Relaxed crystal structures

SrMg2O3 (Cmcm), relaxed in r2SCAN:
{"group": "Cmcm", "cell": {"a": 3.417, "b": 11.206, "c": 7.927}, "sites": [["Sr", "4c", 0, 0.7408, 0.25], ["Mg", "4a", 0, 0, 0], ["Mg", "4c", 0, 0.4757, 0.25], ["O", "8f", 0, 0.3779, 0.0547], ["O", "4c", 0, 0.0571, 0.25]]}

SrMg2O3 (Pmmn), relaxed in r2SCAN:
{"group": "Pmmn", "origin": 1, "cell": {"a": 3.248, "b": 4.082, "c": 10.857}, "sites": [["Sr", "2a", 0, 0, 0.1169], ["O", "2a", 0, 0, 0.8864], ["Mg", "2a", 0, 0, 0.6996], ["O", "2b", 0, 0.5, 0.6933], ["Mg", "2a", 0, 0, 0.4275], ["O", "2b", 0, 0.5, 0.4236]]}

SrMg2O3 (Pmm2), relaxed in r2SCAN:
{"group": "Pmm2", "cell": {"a": 14.93, "b": 4.062, "c": 15.067}, "sites": [["Sr", "1b", 0, 0.5, 0], ["Sr", "2f", 0.2439, 0.5, -0.0005], ["Sr", "1d", 0.5, 0.5, 0.0135], ["O", "2e", 0.1232, 0, 0.0008], ["O", "2e", 0.3723, 0, 0.0026], ["O", "1b", 0, 0.5, 0.165], ["O", "2f", 0.2473, 0.5, 0.1682], ["O", "1d", 0.5, 0.5, 0.1918], ["Sr", "2e", 0.1142, 0, 0.1682], ["Sr", "2e", 0.3551, 0, 0.1645], ["Mg", "1b", 0, 0.5, 0.3035], ["Mg", "2f", 0.2118, 0.5, 0.3021], ["Mg", "2f", 0.4121, 0.5, 0.3084], ["O", "1a", 0, 0, 0.3023], ["O", "2e", 0.2004, 0, 0.3046], ["O", "2e", 0.4002, 0, 0.3132], ["Mg", "2e", 0.1, 0, 0.398], ["Mg", "2e", 0.2998, 0, 0.3997], ["Mg", "1c", 0.5, 0, 0.4042], ["O", "2f", 0.1007, 0.5, 0.3977], ["O", "2f", 0.3021, 0.5, 0.4008], ["O", "1d", 0.5, 0.5, 0.4072], ["Mg", "1b", 0, 0.5, 0.5026], ["Mg", "2f", 0.1979, 0.5, 0.5005], ["Mg", "2f", 0.3989, 0.5, 0.5059], ["O", "1a", 0, 0, 0.5021], ["O", "2e", 0.1979, 0, 0.4997], ["O", "2e", 0.3983, 0, 0.5059], ["Mg", "2e", 0.1012, 0, 0.6058], ["Mg", "2e", 0.2942, 0, 0.5932], ["Mg", "1c", 0.5, 0, 0.5938], ["O", "2f", 0.1017, 0.5, 0.6065], ["O", "2f", 0.3002, 0.5, 0.5981], ["O", "1d", 0.5, 0.5, 0.5951], ["Mg", "1b", 0, 0.5, 0.7003], ["Mg", "2f", 0.2229, 0.5, 0.7036], ["Mg", "1d", 0.5, 0.5, 0.7239], ["O", "1a", 0, 0, 0.7008], ["O", "2e", 0.2107, 0, 0.6975], ["O", "1c", 0.5, 0, 0.7237], ["O", "1b", 0, 0.5, 0.8378], ["O", "2f", 0.2488, 0.5, 0.837], ["O", "1d", 0.5, 0.5, 0.8549], ["Sr", "2e", 0.1182, 0, 0.8335], ["Sr", "2e", 0.373, 0, 0.8407]]}

SrMg2O3 (P42/mnm), relaxed in r2SCAN:
{"group": "P4_2/mnm", "cell": {"a": 5.822, "c": 10.646}, "sites": [["Sr", "4g", 0.3028, -0.3028, 0], ["O", "4f", 0.2639, 0.2639, 0], ["Mg", "8j", 0.1707, 0.1707, 0.1736], ["O", "8j", 0.3313, 0.3313, 0.3057]]}

SrMg2O3 (C2/m), relaxed in r2SCAN:
{"group": "C2/m", "cell": {"a": 11.351, "b": 3.204, "c": 10.395, "beta": 126.28}, "sites": [["Sr", "4i", 0.167, 0, 0.2057], ["Mg", "4i", 0.1417, 0, 0.869], ["Mg", "4i", 0.1082, 0, 0.4667], ["O", "4i", 0.1325, 0.5, 0.9792], ["O", "4i", 0.1223, 0, 0.67], ["O", "4i", 0.1354, 0.5, 0.3683]]}

SrMg2O3 (Cmcm), relaxed in r2SCAN:
{"group": "Cmcm", "cell": {"a": 3.431, "b": 21.63, "c": 4.087}, "sites": [["Sr", "4c", 0, 0.192, 0.25], ["Mg", "4c", 0, 0.0445, 0.25], ["Mg", "4c", 0, 0.4004, 0.25], ["O", "4c", 0, 0.9514, 0.25], ["O", "4c", 0, 0.5954, 0.25], ["O", "4c", 0, 0.3058, 0.25]]}

SrMg2O3 (P21/m), relaxed in r2SCAN:
{"group": "P2_1/m", "cell": {"a": 7.241, "b": 3.617, "c": 36.178, "beta": 89.74}, "sites": [["Mg", "2e", 0.6357, 0.25, 0.016], ["Mg", "2e", 0.0298, 0.25, 0.0309], ["O", "2e", 0.1348, 0.75, 0.0162], ["O", "2e", 0.5306, 0.75, 0.0308], ["Mg", "2e", 0.3013, 0.75, 0.0631], ["Mg", "2e", 0.6956, 0.75, 0.0778], ["O", "2e", 0.8003, 0.25, 0.0631], ["O", "2e", 0.1959, 0.25, 0.078], ["Mg", "2e", 0.9666, 0.25, 0.11], ["Mg", "2e", 0.3613, 0.25, 0.125], ["O", "2e", 0.4659, 0.75, 0.1099], ["O", "2e", 0.8633, 0.75, 0.1245], ["Mg", "2e", 0.6317, 0.75, 0.1567], ["Mg", "2e", 1.0263, 0.75, 0.1719], ["O", "2e", 0.1321, 0.25, 0.1579], ["O", "2e", 0.5262, 0.25, 0.1713], ["Mg", "2e", 0.2988, 0.25, 0.2046], ["Mg", "2e", 0.7008, 0.25, 0.2187], ["O", "2e", 0.7958, 0.75, 0.2026], ["O", "2e", 0.1962, 0.75, 0.2216], ["Mg", "2e", 0.9522, 0.75, 0.2494], ["Mg", "2e", 0.3872, 0.75, 0.2627], ["O", "2e", 0.475, 0.25, 0.2499], ["O", "2e", 0.8892, 0.25, 0.2614], ["O", "2e", 0.3695, 0.75, 0.3164], ["O", "2e", 0.8824, 0.75, 0.3273], ["Sr", "2e", 0.1149, 0.25, 0.3229], ["Sr", "2e", 0.6518, 0.25, 0.3167], ["Sr", "2e", 0.3806, 0.75, 0.3912], ["Sr", "2e", 0.874, 0.75, 0.394], ["O", "2e", 0.1305, 0.25, 0.3922], ["O", "2e", 0.6242, 0.25, 0.3919], ["O", "2e", 0.3769, 0.75, 0.4636], ["O", "2e", 0.8746, 0.75, 0.4651], ["Sr", "2e", 0.127, 0.25, 0.464], ["Sr", "2e", 0.6245, 0.25, 0.4642]]}

SrMg2O3 (Pmmn), relaxed in r2SCAN:
{"group": "Pmmn", "origin": 2, "cell": {"a": 3.45, "b": 4.083, "c": 43.107}, "sites": [["Sr", "2a", 0.25, 0.25, 0.0599], ["Sr", "2a", 0.25, 0.25, 0.2386], ["Sr", "2a", 0.25, 0.25, 0.703], ["Sr", "2a", 0.25, 0.25, 0.8814], ["Mg", "2a", 0.25, 0.25, 0.1637], ["Mg", "2a", 0.25, 0.25, 0.3434], ["Mg", "2a", 0.25, 0.25, 0.4878], ["Mg", "2a", 0.25, 0.25, 0.6294], ["Mg", "2a", 0.25, 0.25, 0.8066], ["Mg", "2a", 0.25, 0.25, 0.9851], ["Mg", "2b", 0.25, 0.75, 0.441], ["Mg", "2b", 0.25, 0.75, 0.5836], ["O", "2a", 0.25, 0.25, 0.1168], ["O", "2a", 0.25, 0.25, 0.2957], ["O", "2a", 0.25, 0.25, 0.4409], ["O", "2a", 0.25, 0.25, 0.5831], ["O", "2a", 0.25, 0.25, 0.7598], ["O", "2a", 0.25, 0.25, 0.9383], ["O", "2b", 0.25, 0.75, 0.1676], ["O", "2b", 0.25, 0.75, 0.3454], ["O", "2b", 0.25, 0.75, 0.4879], ["O", "2b", 0.25, 0.75, 0.631], ["O", "2b", 0.25, 0.75, 0.8105], ["O", "2b", 0.25, 0.75, 0.989]]}

SrMg2O3 (Pmmn), relaxed in r2SCAN+rVV10:
{"group": "Pmmn", "origin": 2, "cell": {"a": 3.435, "b": 4.075, "c": 43.007}, "sites": [["Sr", "2a", 0.25, 0.25, 0.0599], ["Sr", "2a", 0.25, 0.25, 0.2385], ["Sr", "2a", 0.25, 0.25, 0.7032], ["Sr", "2a", 0.25, 0.25, 0.8814], ["Mg", "2a", 0.25, 0.25, 0.1636], ["Mg", "2a", 0.25, 0.25, 0.3432], ["Mg", "2a", 0.25, 0.25, 0.4878], ["Mg", "2a", 0.25, 0.25, 0.6296], ["Mg", "2a", 0.25, 0.25, 0.8066], ["Mg", "2a", 0.25, 0.25, 0.9851], ["Mg", "2b", 0.25, 0.75, 0.441], ["Mg", "2b", 0.25, 0.75, 0.5838], ["O", "2a", 0.25, 0.25, 0.1167], ["O", "2a", 0.25, 0.25, 0.2955], ["O", "2a", 0.25, 0.25, 0.4408], ["O", "2a", 0.25, 0.25, 0.5833], ["O", "2a", 0.25, 0.25, 0.7598], ["O", "2a", 0.25, 0.25, 0.9382], ["O", "2b", 0.25, 0.75, 0.1674], ["O", "2b", 0.25, 0.75, 0.3451], ["O", "2b", 0.25, 0.75, 0.4878], ["O", "2b", 0.25, 0.75, 0.6312], ["O", "2b", 0.25, 0.75, 0.8105], ["O", "2b", 0.25, 0.75, 0.989]]}
